Relaxed structures from a DFT study of an O vacancy in amorphous In-Ga-Zn oxide (In:Ga:Zn = 1:1:2)

They can include metastable forms and reference structures, such as a clean host or a free molecule. Learned potentials proposed many of the starting structures, and made any amorphous part.

A periodic cell (Ga18In18O89Zn36, charge +2), relaxed in r2SCAN:
161
Lattice="12.9094 0 0 0 12.9094 0 0 0 12.9094" pbc="T T T"
O 5.945 5.938 0.041
Ga 7.473 2.739 0.067
O 7.358 8.795 0.089
O 6.176 1.469 0.164
Ga 9.171 8.423 0.323
O 2.652 10.317 0.274
O 0.33 4.947 0.438
O 2.592 7.158 0.374
In 11.156 5.676 0.463
Ga 3.546 8.748 0.5
Zn 3.708 11.839 0.561
Zn 11.855 1.802 0.768
O 9.294 6.692 0.929
Ga 11.955 9.06 0.861
O 5.592 11.634 0.943
O 0.49 0.561 1.018
Zn 7.595 5.819 0.969
O 10.679 0.236 1.096
O 3.459 0.738 1.259
Zn 6.325 9.879 1.342
Zn 12.247 11.976 1.301
O 11.142 3.525 1.53
O 7.755 3.857 1.544
In 0.924 6.806 1.494
O 10.241 9.348 1.516
O 4.78 8.806 1.838
Zn 7.356 12.247 1.803
Zn 5.278 1.281 1.908
In 3.306 4.121 1.86
O 0.477 8.786 1.94
Ga 1.845 0.99 2.149
O 1.695 2.82 2.223
O 11.971 6.218 2.413
Zn 9.508 3.797 2.502
In 0.089 4.112 2.515
O 1.822 5.442 2.833
O 7.058 6.366 2.833
O 7.605 10.546 2.817
O 6.937 0.834 2.869
O 4.735 2.863 2.885
Zn 6.248 4.413 2.855
O 4.569 5.481 2.854
O 11.905 11.068 3.082
In 9.69 10.379 3.237
In 5.24 7.4 3.266
Zn 8.682 7.053 3.45
Zn 0.223 9.592 3.649
O 2.086 0.18 3.761
O 12.223 1.304 3.884
O 9.576 5.367 3.911
O 9.282 2.602 4.116
Ga 7.693 1.659 4.273
Zn 3.069 5.608 4.304
O 9.479 8.555 4.314
Ga 11.645 12.492 4.274
O 9.853 12.106 4.43
O 12.367 4.313 4.52
In 11.566 6.291 4.461
Zn 6.548 10.34 4.485
O 6.74 3.355 4.578
O 1.76 10.243 4.611
Zn 3.127 11.702 4.577
Ga 4.847 2.916 4.75
O 6.123 8.487 4.807
O 3.584 7.348 4.868
O 5.033 11.49 4.908
Zn 1.01 1.09 5.017
In 11.202 2.723 4.983
O 0.006 8.038 4.981
Zn 8.398 4.294 5.05
O 3.659 4.155 5.338
Zn 2.046 8.429 5.33
O 7.46 0.56 5.743
Ga 5.663 0.039 5.849
O 4.612 1.489 5.799
O 12.6 12.452 5.877
Ga 8.89 8.902 6.054
O 7.88 10.484 6.094
Zn 8.945 12.207 6.119
Zn 0.997 11.041 6.235
O 10.978 6.501 6.461
In 4.948 8.012 6.45
O 1.312 2.084 6.576
Zn 2.52 3.481 6.648
O 2.702 12.001 6.685
O 8.087 7.427 6.806
O 10.824 2.1 6.877
O 8.991 4.365 6.857
O 3.155 9.191 6.887
In 12.147 8.195 7.036
O 10.419 9.341 6.994
Ga 9.368 6.152 7.226
Zn 11.718 0.465 7.432
Ga 3.997 10.873 7.449
O 5.516 12.189 7.591
Zn 1.914 0.632 7.677
O 5.516 6.43 7.734
O 0.945 7.197 7.703
O 0.417 10.027 7.764
O 10.003 12.404 7.77
O 5.48 9.559 7.886
Zn 6.984 10.758 7.864
Ga 9.901 3.217 7.978
O 2.929 4.48 8.238
Zn 10.255 10.48 8.496
Zn 7.173 7.068 8.635
In 1.931 8.826 8.638
Zn 5.26 0.823 8.742
Ga 4.13 5.81 8.737
O 0.176 0.351 8.792
O 8.9 6.163 9.025
O 3.241 0.828 9.092
O 5.308 2.692 9.135
Zn 0.463 6.011 9.091
O 10.986 4.105 9.187
O 8.4 10.806 9.191
Zn 0.091 11.354 9.249
O 8.992 2.276 9.346
O 3.469 7.495 9.322
O 3.35 10.684 9.288
In 8.836 0.061 9.439
O 11.676 6.978 9.484
In 3.371 3.098 9.753
In 4.875 9.233 9.943
O 11.616 10.15 9.863
Zn 7.037 2.601 9.969
Ga 10.415 5.759 9.958
O 6.904 0.573 10.064
O 6.732 8.092 10.206
Ga 3.011 12.286 10.245
O 4.244 5.137 10.516
O 1.308 5.347 10.61
Zn 0.499 1.038 10.693
O 1.256 8.689 10.715
Zn 12.144 8.352 10.759
O 1.27 12.006 10.819
O 5.999 10.75 10.878
In 10.392 2.968 10.975
In 7.817 9.813 10.981
O 10.2 12.646 11.009
O 2.016 2.382 11.178
In 2.593 6.889 11.213
O 6.897 3.742 11.519
Zn 10.838 10.864 11.481
O 10.269 4.98 11.622
O 9.685 9.234 11.643
O 4.034 12.875 11.644
O 12.239 2.312 11.681
Zn 0.779 3.869 11.796
O 4.326 8.313 11.761
Ga 5.295 4.574 11.938
Zn 1.216 10.336 11.913
In 6.179 12.572 11.913
Zn 6.129 7.542 12.021
O 9.079 2.048 12.359
Zn 3.454 1.734 12.457
O 11.946 7.61 12.63
Ga 9.493 0.245 12.66
O 12.321 10.595 12.779
O 4.028 3.592 12.881
O 8.079 12.029 12.87

A periodic cell (Ga18In18O89Zn36, charge +2), relaxed in HSE06:
161
Lattice="12.9094 0 0 0 12.9094 0 0 0 12.9094" pbc="T T T"
O 5.969 5.937 0.019
Ga 7.478 2.741 0.065
O 7.363 8.793 0.078
O 6.193 1.463 0.165
Ga 9.172 8.424 0.312
O 2.657 10.326 0.283
O 0.321 4.96 0.432
O 2.563 7.19 0.359
In 11.162 5.687 0.457
Ga 3.543 8.757 0.501
Zn 3.718 11.852 0.556
Zn 11.861 1.805 0.757
O 9.302 6.688 0.878
Ga 11.947 9.058 0.863
O 5.596 11.624 0.932
O 0.492 0.566 1.039
Zn 7.605 5.822 0.973
O 10.685 0.246 1.076
O 3.457 0.749 1.256
Zn 6.33 9.873 1.336
Zn 12.241 11.985 1.305
O 11.154 3.528 1.543
O 7.758 3.859 1.542
In 0.922 6.8 1.496
O 10.233 9.342 1.518
O 4.785 8.788 1.83
Zn 7.336 12.252 1.816
Zn 5.281 1.304 1.901
In 3.31 4.114 1.87
O 0.464 8.766 1.937
Ga 1.851 1 2.154
O 1.692 2.83 2.222
O 11.974 6.21 2.416
Zn 9.511 3.797 2.506
In 0.091 4.12 2.505
O 1.825 5.44 2.817
O 4.564 5.49 2.846
O 7.049 6.377 2.832
O 7.603 10.545 2.818
O 6.933 0.847 2.875
O 4.738 2.877 2.891
Zn 6.247 4.421 2.857
O 11.9 11.059 3.082
In 9.678 10.364 3.232
In 5.232 7.399 3.266
Zn 8.651 7.045 3.512
Zn 0.23 9.589 3.637
O 2.097 0.189 3.761
O 12.204 1.279 3.908
O 9.571 5.372 3.928
O 9.278 2.606 4.128
Ga 7.681 1.671 4.276
Zn 3.072 5.609 4.295
O 9.455 8.569 4.325
Ga 11.641 12.466 4.284
O 9.858 12.066 4.435
O 12.351 4.296 4.503
In 11.569 6.267 4.459
Zn 6.548 10.324 4.492
O 6.738 3.365 4.582
O 1.758 10.24 4.611
Zn 3.129 11.7 4.574
Ga 4.847 2.921 4.754
O 6.099 8.474 4.813
O 3.582 7.346 4.87
O 5.042 11.5 4.881
Zn 1 1.079 5.015
In 11.198 2.709 4.976
O 0.004 8.026 4.974
Zn 8.402 4.284 5.075
O 3.643 4.146 5.323
Zn 2.052 8.433 5.324
O 7.459 0.559 5.733
Ga 5.665 0.032 5.839
O 4.635 1.49 5.79
O 12.597 12.434 5.881
Ga 8.901 8.905 6.071
O 7.879 10.473 6.107
Zn 8.937 12.204 6.113
Zn 1.007 11.039 6.243
O 10.983 6.508 6.449
In 4.934 8.009 6.454
O 1.331 2.073 6.569
Zn 2.509 3.495 6.648
O 2.711 11.989 6.688
O 8.106 7.423 6.81
O 10.847 2.118 6.877
O 9.006 4.368 6.874
O 3.154 9.183 6.896
In 12.156 8.199 7.003
O 10.43 9.329 7.007
Ga 9.385 6.154 7.236
Zn 11.717 0.466 7.429
Ga 3.993 10.867 7.466
O 5.515 12.178 7.576
Zn 1.926 0.631 7.679
O 5.491 6.442 7.738
O 0.923 7.201 7.713
O 0.427 10.016 7.767
O 9.991 12.414 7.773
O 5.466 9.553 7.893
Zn 6.974 10.747 7.867
Ga 9.912 3.212 7.985
O 2.936 4.473 8.242
Zn 10.254 10.485 8.496
Zn 7.165 7.049 8.631
In 1.926 8.811 8.63
Zn 5.272 0.807 8.739
O 0.181 0.345 8.788
Ga 4.118 5.812 8.754
O 8.899 6.159 9.027
O 3.253 0.818 9.093
O 5.322 2.676 9.112
Zn 0.424 6.008 9.093
O 10.983 4.105 9.197
O 8.397 10.805 9.19
O 9.01 2.267 9.349
O 3.455 7.492 9.338
O 3.36 10.683 9.298
Zn 0.11 11.348 9.256
In 8.837 0.057 9.445
O 11.655 6.966 9.511
In 3.405 3.095 9.736
O 11.614 10.168 9.866
Zn 7.041 2.597 9.963
Ga 10.399 5.748 9.973
In 4.875 9.24 9.951
O 6.916 0.562 10.066
O 6.721 8.093 10.195
Ga 3.025 12.286 10.25
O 4.262 5.102 10.502
O 1.312 5.382 10.609
Zn 0.518 1.06 10.666
O 1.247 8.707 10.702
Zn 12.13 8.362 10.753
O 1.287 12.012 10.818
O 6.013 10.744 10.881
In 10.399 2.966 10.978
In 7.815 9.793 10.959
O 10.178 12.646 11.014
O 2.043 2.402 11.153
In 2.552 6.935 11.213
O 6.886 3.726 11.519
Zn 10.836 10.871 11.485
O 10.281 4.965 11.629
O 9.671 9.252 11.642
O 4.051 12.877 11.641
O 12.248 2.323 11.664
Zn 0.792 3.89 11.777
O 4.316 8.325 11.759
Ga 5.296 4.575 11.941
Zn 1.216 10.352 11.926
In 6.191 12.566 11.918
Zn 6.117 7.554 12.022
O 9.087 2.062 12.358
Zn 3.454 1.742 12.454
O 11.931 7.619 12.629
Ga 9.484 0.26 12.661
O 12.317 10.593 12.788
O 4.036 3.6 12.898
O 8.074 12.057 12.89

A periodic cell (Ga18In18O89Zn36, charge +2), relaxed in r2SCAN:
161
Lattice="12.9094 0 0 0 12.9094 0 0 0 12.9094" pbc="T T T"
Ga 7.524 2.709 0
O 12.101 7.267 0.029
O 6.012 5.985 0.121
O 7.404 8.891 0.096
O 6.396 1.317 0.23
O 4.351 3.474 0.191
Ga 9.194 8.459 0.329
O 2.721 10.42 0.406
O 2.368 7.342 0.482
Zn 3.902 11.889 0.495
Ga 3.512 8.787 0.635
In 10.972 5.633 0.743
O 5.801 11.579 0.723
O 0.664 0.449 0.815
O 9.206 6.723 0.927
O 1.125 4.422 0.974
Ga 12.041 8.853 0.962
Zn 12.261 11.961 1.081
O 3.557 0.811 1.214
Zn 7.569 5.856 1.203
O 11.076 3.574 1.337
Zn 6.288 9.799 1.416
O 7.811 3.78 1.511
O 10.321 9.305 1.52
O 9.061 12.343 1.617
Zn 5.23 1.625 1.829
In 3.074 3.988 1.792
O 4.733 8.746 1.995
Zn 7.149 12.34 1.995
Ga 1.908 0.76 2.065
In 1.146 6.679 2.086
Zn 9.548 2.916 2.175
O 0.396 8.65 2.246
O 12.14 5.855 2.541
In 12.776 3.428 2.56
O 3.099 5.856 2.767
O 1.842 2.491 2.87
O 4.758 3.278 2.92
O 7.354 10.535 2.895
O 11.931 11.359 2.878
Zn 6.508 4.198 2.962
O 6.728 6.127 3.035
In 9.489 10.558 3.004
O 6.411 0.806 3.098
In 4.895 7.186 3.342
Zn 0.379 10.126 3.382
O 2.093 12.685 3.597
O 12.019 1.48 3.705
O 9.062 2.419 3.932
Ga 11.55 12.661 4.169
Ga 7.451 1.639 4.313
Zn 8.025 7.194 4.261
O 9.269 8.785 4.276
O 9.827 12.069 4.429
Zn 2.434 1.371 4.643
O 12.583 4.093 4.582
In 11.802 6.039 4.633
O 0.96 6.799 4.566
Zn 6.489 10.144 4.566
Zn 2.529 5.639 4.698
Zn 2.94 11.33 4.676
Ga 4.782 3.089 4.814
O 6.651 3.339 4.784
O 9.398 5.797 4.761
O 6.218 8.215 4.771
O 1.443 10.019 4.888
Zn 8.776 3.999 4.988
O 4.862 11.227 4.97
O 3.714 7.195 5.104
O 4.319 1.382 5.332
O 3.374 4.086 5.385
Zn 1.992 8.224 5.501
In 12.403 2.318 5.572
O 7.187 0.525 5.744
Ga 5.428 12.842 5.669
O 12.388 12.484 5.833
Zn 8.739 12.25 5.972
Ga 9.027 9.061 6.069
O 7.793 10.491 6.13
O 1.476 1.982 6.177
Zn 0.677 11.032 6.433
In 5.044 7.992 6.54
O 11.231 6.505 6.59
O 8.249 7.512 6.748
O 2.521 11.9 6.656
Ga 9.431 6.035 6.848
Zn 2.279 3.67 6.883
O 9.079 4.152 6.882
O 3.087 9.129 6.946
O 10.531 9.387 7.098
O 11.317 2.211 7.322
Zn 11.466 0.212 7.451
Zn 1.811 0.596 7.539
Ga 3.879 10.847 7.466
O 5.294 12.247 7.48
O 9.642 12.637 7.646
Zn 6.842 10.881 7.827
O 5.79 6.533 7.863
O 0.961 7.187 7.905
In 11.95 8.03 7.85
O 5.403 9.61 7.889
Ga 9.95 3.18 8.129
O 0.274 10.054 8.122
O 3.163 4.931 8.254
Zn 10.12 10.694 8.361
O 1.188 3.529 8.533
O 0.141 0.469 8.576
Zn 5.126 0.881 8.655
Zn 7.493 7.17 8.663
Zn 1.221 5.511 8.845
O 9.086 6.079 8.797
In 1.948 8.854 8.762
Ga 4.458 5.991 8.94
O 3.112 0.872 9.004
O 5.18 2.797 8.987
Zn 12.704 2.389 9.143
O 8.285 10.818 9.072
O 11.069 4.056 9.324
O 3.281 10.736 9.332
O 3.614 7.62 9.434
Zn 12.883 11.591 9.403
O 9.07 2.229 9.545
In 3.195 3.147 9.544
In 8.742 0.018 9.551
O 11.561 7.202 9.743
Zn 6.923 2.646 9.85
O 11 11.521 9.832
O 6.729 0.671 9.854
Ga 10.466 5.757 9.944
In 4.918 9.265 9.997
O 6.829 8.128 10.233
Ga 2.89 12.383 10.223
O 4.311 5.315 10.713
O 1.391 8.637 10.833
O 6.024 10.782 10.789
O 1.171 5.663 10.866
O 1.191 12.043 10.936
In 7.905 9.925 10.953
O 12.439 2.405 11.159
In 10.446 3.011 11.236
Zn 12.836 7.325 11.162
O 2.277 2.648 11.303
In 2.831 6.925 11.374
O 6.915 3.698 11.477
Zn 10.983 10.776 11.595
O 8.446 12.21 11.571
O 4.051 12.907 11.565
O 10.363 5.049 11.684
O 9.744 9.268 11.653
In 6.233 12.609 11.738
Zn 0.117 0.689 11.862
Zn 0.987 3.951 11.919
O 4.41 8.369 11.932
Ga 5.372 4.594 12.045
Zn 1.345 10.267 11.957
Zn 6.245 7.578 12.05
Zn 3.577 1.768 12.365
O 11.222 12.656 12.455
O 9.229 1.975 12.646
O 12.494 10.292 12.811
Ga 9.481 0.097 12.907

A periodic cell (Ga18In18O89Zn36, charge +2), relaxed in HSE06:
161
Lattice="12.9094 0 0 0 12.9094 0 0 0 12.9094" pbc="T T T"
O 12.082 7.268 0.023
O 6.039 5.99 0.111
O 7.402 8.887 0.099
O 6.379 1.332 0.202
O 4.338 3.502 0.197
Ga 9.188 8.462 0.333
O 2.732 10.418 0.406
O 2.373 7.345 0.481
Zn 3.904 11.897 0.487
Ga 3.515 8.787 0.634
In 10.973 5.638 0.744
O 5.804 11.591 0.721
O 0.657 0.439 0.821
O 9.214 6.723 0.915
O 1.135 4.427 0.985
Ga 12.031 8.845 0.965
Zn 12.252 11.954 1.09
O 3.545 0.821 1.204
Zn 7.577 5.86 1.213
O 11.076 3.6 1.37
Zn 6.29 9.809 1.41
O 7.797 3.777 1.505
O 10.313 9.303 1.527
O 9.057 12.335 1.602
Zn 5.225 1.623 1.821
In 3.075 3.995 1.8
O 4.738 8.739 1.989
Zn 7.153 12.337 2.001
Ga 1.901 0.768 2.058
In 1.156 6.679 2.082
Zn 9.534 2.933 2.178
O 0.391 8.633 2.239
O 12.155 5.869 2.541
In 12.778 3.449 2.562
O 3.101 5.863 2.755
O 1.827 2.5 2.854
O 4.747 3.278 2.924
O 7.358 10.533 2.894
O 11.943 11.355 2.889
Zn 6.495 4.202 2.959
O 6.718 6.131 3.041
In 9.481 10.555 3.007
O 6.43 0.831 3.074
In 4.912 7.205 3.345
Zn 0.379 10.107 3.375
O 2.115 12.7 3.585
O 12.016 1.469 3.734
O 9.048 2.435 3.936
Ga 11.554 12.648 4.181
Ga 7.444 1.65 4.31
Zn 8.03 7.19 4.291
O 9.267 8.796 4.285
O 9.829 12.059 4.421
Zn 2.433 1.381 4.635
O 12.568 4.091 4.573
In 11.825 6.041 4.632
O 0.968 6.795 4.574
Zn 6.503 10.144 4.572
Zn 2.556 5.652 4.683
Zn 2.949 11.337 4.666
Ga 4.779 3.091 4.815
O 6.639 3.344 4.783
O 9.403 5.79 4.771
O 6.213 8.219 4.787
O 1.46 10.018 4.869
O 4.875 11.241 4.948
Zn 8.769 3.998 5.016
O 3.73 7.208 5.089
O 4.323 1.386 5.325
O 3.377 4.09 5.391
Zn 2.008 8.232 5.48
In 12.4 2.329 5.568
O 7.183 0.521 5.724
Ga 5.424 12.843 5.669
O 12.374 12.441 5.842
Zn 8.743 12.253 5.968
Ga 9.042 9.058 6.077
O 7.809 10.488 6.138
O 1.464 1.982 6.166
Zn 0.685 11.008 6.424
In 5.038 7.995 6.543
O 11.238 6.519 6.571
O 8.26 7.504 6.737
O 2.525 11.888 6.652
Ga 9.445 6.034 6.845
Zn 2.278 3.666 6.879
O 9.086 4.154 6.901
O 3.09 9.121 6.952
O 10.524 9.365 7.135
O 11.315 2.209 7.304
Zn 11.461 0.212 7.443
Zn 1.804 0.586 7.526
Ga 3.873 10.842 7.476
O 5.288 12.242 7.47
O 9.634 12.635 7.658
Zn 6.839 10.869 7.818
O 5.769 6.543 7.864
O 0.947 7.177 7.934
In 11.947 8.013 7.864
O 5.394 9.61 7.889
Ga 9.958 3.171 8.132
O 0.291 10.03 8.113
O 3.165 4.922 8.277
Zn 10.101 10.691 8.38
O 1.198 3.513 8.53
O 0.141 0.453 8.565
Zn 5.116 0.871 8.656
Zn 7.488 7.155 8.656
O 9.094 6.087 8.794
In 1.946 8.838 8.759
Zn 1.231 5.5 8.864
O 3.103 0.86 9.001
O 5.159 2.793 8.975
Ga 4.448 5.999 8.952
O 8.268 10.833 9.086
Zn 12.723 2.365 9.151
O 11.059 4.053 9.328
O 3.289 10.735 9.334
O 3.614 7.633 9.439
Zn 12.897 11.573 9.392
In 8.715 0.03 9.542
O 9.078 2.218 9.541
In 3.186 3.126 9.528
O 11.555 7.189 9.748
Zn 6.896 2.653 9.847
O 11.028 11.486 9.832
O 6.716 0.678 9.854
Ga 10.459 5.748 9.95
In 4.921 9.27 9.995
O 6.828 8.138 10.222
Ga 2.889 12.378 10.225
O 4.329 5.362 10.731
O 1.394 8.636 10.831
O 6.025 10.775 10.808
O 1.19 5.674 10.877
In 7.897 9.921 10.949
O 1.198 12.032 10.931
O 12.42 2.375 11.146
In 10.449 3.005 11.225
Zn 12.838 7.324 11.161
O 2.297 2.667 11.295
In 2.834 6.945 11.375
O 6.899 3.697 11.475
O 4.055 0.001 11.556
Zn 10.982 10.77 11.598
O 8.442 12.239 11.556
O 10.37 5.031 11.687
O 9.722 9.281 11.662
In 6.233 12.608 11.736
Zn 0.089 0.669 11.873
Zn 1.034 3.973 11.933
O 4.407 8.378 11.928
Zn 6.241 7.587 12.044
Zn 1.343 10.263 11.968
Ga 5.371 4.61 12.054
Zn 3.594 1.779 12.36
O 11.209 12.644 12.466
O 9.23 1.986 12.642
O 12.49 10.282 12.821
Ga 9.473 0.104 12.901
Ga 7.523 2.711 12.899

A periodic cell (Ga18In18O89Zn36, charge +2), relaxed in r2SCAN:
161
Lattice="12.9094 0 0 0 12.9094 0 0 0 12.9094" pbc="T T T"
Ga 9.47 0.083 0.008
O 6.011 6.018 0.103
O 12.198 7.194 0.097
O 7.398 8.913 0.095
O 6.304 1.36 0.21
O 4.302 3.53 0.166
Ga 9.177 8.46 0.334
O 2.409 7.364 0.414
O 2.728 10.432 0.421
Zn 3.877 11.932 0.544
Ga 3.546 8.807 0.606
O 0.652 0.437 0.822
In 10.946 5.608 0.755
O 5.787 11.625 0.772
O 1.115 4.44 0.928
O 9.201 6.723 0.934
Ga 12.04 8.827 0.981
Zn 12.265 11.942 1.094
Zn 7.551 5.849 1.205
O 3.52 0.866 1.258
O 11.041 3.548 1.284
Zn 6.29 9.835 1.415
O 7.757 3.794 1.503
O 10.321 9.277 1.527
O 9.06 12.327 1.628
In 3.047 3.995 1.8
In 1.105 6.587 1.837
Zn 5.223 1.636 1.88
Zn 9.472 2.818 2.03
O 4.75 8.752 1.976
Ga 1.854 0.812 2.094
Zn 7.153 12.365 2.067
O 0.367 8.541 2.283
In 12.663 3.437 2.596
O 12.206 5.728 2.575
O 3.022 5.889 2.738
O 1.74 2.556 2.896
O 4.73 3.31 2.905
O 7.356 10.542 2.905
O 11.956 11.297 2.882
O 6.731 6.151 3.036
In 9.488 10.537 3.01
O 6.472 0.888 3.121
Zn 6.553 4.214 3.062
In 4.889 7.204 3.335
Zn 0.395 10.043 3.38
O 2.08 12.706 3.603
O 12.086 1.403 3.68
O 9.095 2.402 3.85
Ga 11.577 12.604 4.165
Zn 8.052 7.161 4.252
O 9.27 8.776 4.277
Ga 7.461 1.77 4.386
O 9.861 12.02 4.448
O 11.852 3.958 4.61
Zn 6.486 10.143 4.571
Zn 2.418 1.348 4.682
Zn 2.516 5.672 4.668
O 9.533 5.848 4.701
In 11.791 6.112 4.669
Zn 2.942 11.335 4.667
Ga 4.731 3.092 4.799
O 6.558 3.359 4.829
Zn 9.683 3.913 4.844
O 0.903 6.732 4.806
O 6.208 8.223 4.772
O 1.446 10.02 4.896
O 4.871 11.258 4.936
O 3.692 7.221 5.082
O 4.292 1.379 5.335
O 3.306 4.082 5.35
In 12.383 2.198 5.59
Zn 1.953 8.215 5.556
Ga 5.444 12.867 5.648
O 7.203 0.554 5.75
O 12.393 12.524 5.856
Zn 8.736 12.261 5.956
Ga 9.024 9.048 6.07
O 7.798 10.49 6.126
O 1.456 2.013 6.188
Zn 0.682 11.046 6.436
In 5.025 8.008 6.525
O 2.519 11.919 6.647
O 11.223 6.509 6.665
O 8.254 7.477 6.718
O 9.247 4.1 6.753
Ga 9.428 5.994 6.819
Zn 2.28 3.697 6.897
O 3.077 9.145 6.953
O 10.509 9.388 7.12
O 11.353 2.175 7.393
Zn 11.462 0.177 7.52
Ga 3.874 10.869 7.467
O 5.296 12.262 7.461
Zn 1.816 0.607 7.554
O 9.626 12.641 7.65
O 5.78 6.549 7.84
Zn 6.841 10.898 7.807
In 11.924 8.034 7.898
O 5.398 9.632 7.874
O 0.932 7.201 7.988
Ga 9.975 3.192 8.134
O 0.269 10.062 8.116
O 3.152 4.942 8.245
Zn 10.096 10.701 8.373
O 0.165 0.442 8.598
Zn 5.122 0.892 8.641
O 1.194 3.519 8.554
Zn 7.491 7.152 8.64
Zn 1.206 5.5 8.85
O 9.032 5.983 8.774
In 1.942 8.876 8.773
Ga 4.453 6 8.914
O 3.119 0.87 9.012
O 5.168 2.813 8.964
Zn 12.699 2.376 9.149
O 8.264 10.844 9.079
O 3.28 10.754 9.333
O 11.071 4.063 9.351
O 3.622 7.639 9.411
Zn 12.896 11.568 9.423
In 8.704 0.045 9.544
O 9.056 2.252 9.551
In 3.193 3.15 9.554
Zn 6.902 2.67 9.841
O 11.484 7.226 9.8
O 11.009 11.505 9.837
O 6.701 0.692 9.868
Ga 10.42 5.749 9.943
In 4.932 9.284 9.977
O 6.849 8.145 10.207
Ga 2.884 12.394 10.244
O 4.306 5.328 10.686
O 1.372 8.641 10.836
O 6.021 10.79 10.82
O 1.168 5.665 10.864
In 7.908 9.944 10.956
O 1.189 12.034 10.958
O 12.415 2.388 11.162
Zn 12.828 7.301 11.159
O 2.261 2.617 11.296
In 10.428 3.013 11.262
In 2.841 6.938 11.327
O 6.892 3.723 11.465
O 4.029 0.005 11.599
Zn 10.992 10.769 11.602
O 8.43 12.234 11.572
O 10.315 5.052 11.693
O 9.743 9.272 11.665
In 6.209 12.619 11.761
Zn 0.114 0.685 11.872
Zn 0.99 3.94 11.898
O 4.427 8.394 11.899
Ga 5.354 4.629 12.041
Zn 6.258 7.599 12.025
Zn 1.352 10.26 11.975
Zn 3.592 1.794 12.386
O 11.213 12.638 12.473
O 9.189 1.98 12.71
O 12.496 10.261 12.831
Ga 7.458 2.725 12.903

A periodic cell (Ga18In18O89Zn36, charge +2), relaxed in HSE06:
161
Lattice="12.9094 0 0 0 12.9094 0 0 0 12.9094" pbc="T T T"
Ga 9.446 0.08 0.009
O 6.039 6.029 0.1
O 12.183 7.183 0.092
O 7.394 8.911 0.106
O 6.27 1.383 0.197
O 4.247 3.585 0.161
Ga 9.166 8.452 0.339
O 2.41 7.397 0.421
O 2.73 10.445 0.444
Zn 3.867 11.957 0.539
Ga 3.551 8.828 0.627
In 10.956 5.594 0.746
O 0.633 0.406 0.815
O 5.777 11.646 0.776
O 9.218 6.712 0.918
O 1.191 4.517 0.971
Ga 12.022 8.799 0.996
Zn 12.255 11.903 1.115
O 3.496 0.895 1.245
Zn 7.563 5.852 1.216
O 11.059 3.564 1.323
Zn 6.289 9.851 1.412
O 7.742 3.792 1.497
O 10.306 9.274 1.53
O 9.033 12.328 1.626
Zn 5.212 1.622 1.889
In 3.078 4.016 1.856
In 1.134 6.598 1.86
Zn 9.463 2.815 2.004
O 4.756 8.757 1.988
Ga 1.829 0.825 2.072
Zn 7.142 12.365 2.087
O 0.339 8.509 2.303
In 12.655 3.461 2.634
O 12.237 5.718 2.583
O 3.058 5.916 2.75
O 1.712 2.572 2.868
O 4.739 3.304 2.923
O 7.356 10.541 2.908
O 11.951 11.281 2.904
In 9.474 10.538 3.011
O 6.471 0.901 3.128
Zn 6.562 4.221 3.073
O 6.737 6.158 3.051
In 4.917 7.228 3.35
Zn 0.386 10.022 3.38
O 2.107 12.73 3.577
O 12.074 1.398 3.71
O 9.083 2.432 3.837
Ga 11.566 12.596 4.169
Zn 8.073 7.156 4.283
O 9.272 8.794 4.285
Ga 7.466 1.778 4.387
O 9.847 12.025 4.435
O 11.882 3.957 4.636
Zn 6.498 10.143 4.58
Zn 2.96 11.347 4.638
Zn 2.431 1.365 4.659
Zn 2.545 5.691 4.673
O 9.575 5.853 4.691
In 11.814 6.105 4.678
Ga 4.746 3.098 4.819
O 6.564 3.364 4.839
Zn 9.693 3.923 4.849
O 0.914 6.726 4.827
O 6.205 8.231 4.794
O 1.476 10.02 4.865
O 4.889 11.277 4.912
O 3.716 7.233 5.081
O 4.301 1.387 5.337
O 3.313 4.084 5.352
Zn 1.976 8.227 5.529
In 12.384 2.188 5.599
Ga 5.451 12.873 5.641
O 7.209 0.559 5.742
O 12.38 12.479 5.845
Zn 8.744 12.261 5.962
Ga 9.038 9.043 6.078
O 7.816 10.487 6.135
O 1.455 2.009 6.164
Zn 0.699 11.027 6.414
In 5.027 8.007 6.535
O 2.541 11.899 6.619
O 11.232 6.525 6.658
O 8.258 7.46 6.686
O 9.257 4.114 6.753
Ga 9.448 6 6.827
Zn 2.267 3.698 6.883
O 3.09 9.137 6.952
O 10.491 9.362 7.167
O 11.342 2.151 7.381
O 5.297 12.261 7.447
Zn 11.456 0.146 7.503
Zn 1.834 0.582 7.512
Ga 3.879 10.863 7.463
O 9.616 12.629 7.679
O 5.756 6.549 7.847
Zn 6.842 10.89 7.795
In 11.926 8.021 7.914
O 5.398 9.633 7.871
O 0.922 7.186 8.02
Ga 9.976 3.187 8.122
O 0.292 10.018 8.077
O 3.146 4.926 8.275
Zn 10.068 10.685 8.414
O 0.192 0.363 8.522
O 1.183 3.493 8.536
Zn 5.111 0.883 8.636
Zn 7.475 7.141 8.637
O 9.036 6.016 8.773
In 1.948 8.857 8.754
O 5.137 2.811 8.945
Zn 1.209 5.481 8.863
Ga 4.436 6.006 8.932
O 3.105 0.861 9.007
Zn 12.715 2.288 9.115
O 8.236 10.865 9.101
O 11.035 4.078 9.337
O 3.296 10.762 9.322
O 3.636 7.67 9.407
Zn 0.013 11.521 9.397
In 8.649 0.066 9.531
O 9.006 2.262 9.51
In 3.163 3.102 9.509
Zn 6.872 2.691 9.822
O 11.484 7.214 9.81
O 11.064 11.417 9.844
O 6.668 0.704 9.877
Ga 10.409 5.746 9.952
In 4.941 9.307 9.971
O 6.842 8.165 10.201
Ga 2.878 12.385 10.242
O 4.326 5.412 10.717
O 1.383 8.662 10.823
O 6.017 10.794 10.85
O 1.227 5.737 10.865
O 1.197 12 10.944
O 12.208 2.1 10.981
In 7.894 9.95 10.965
In 10.399 2.991 11.206
Zn 12.833 7.331 11.159
O 2.252 2.669 11.282
In 2.868 7.024 11.328
O 6.856 3.718 11.466
O 4.017 0.024 11.589
Zn 10.994 10.727 11.616
O 8.409 12.273 11.555
O 10.318 5.014 11.693
O 9.709 9.264 11.67
In 6.195 12.63 11.767
Zn 0.024 0.596 11.872
O 4.43 8.44 11.909
Zn 1.32 4.156 11.991
Zn 6.248 7.615 12.022
Zn 1.355 10.261 11.994
Ga 5.344 4.655 12.053
Zn 3.588 1.82 12.379
O 11.169 12.555 12.522
O 9.179 1.987 12.72
Ga 7.446 2.729 12.897
O 12.503 10.221 12.851
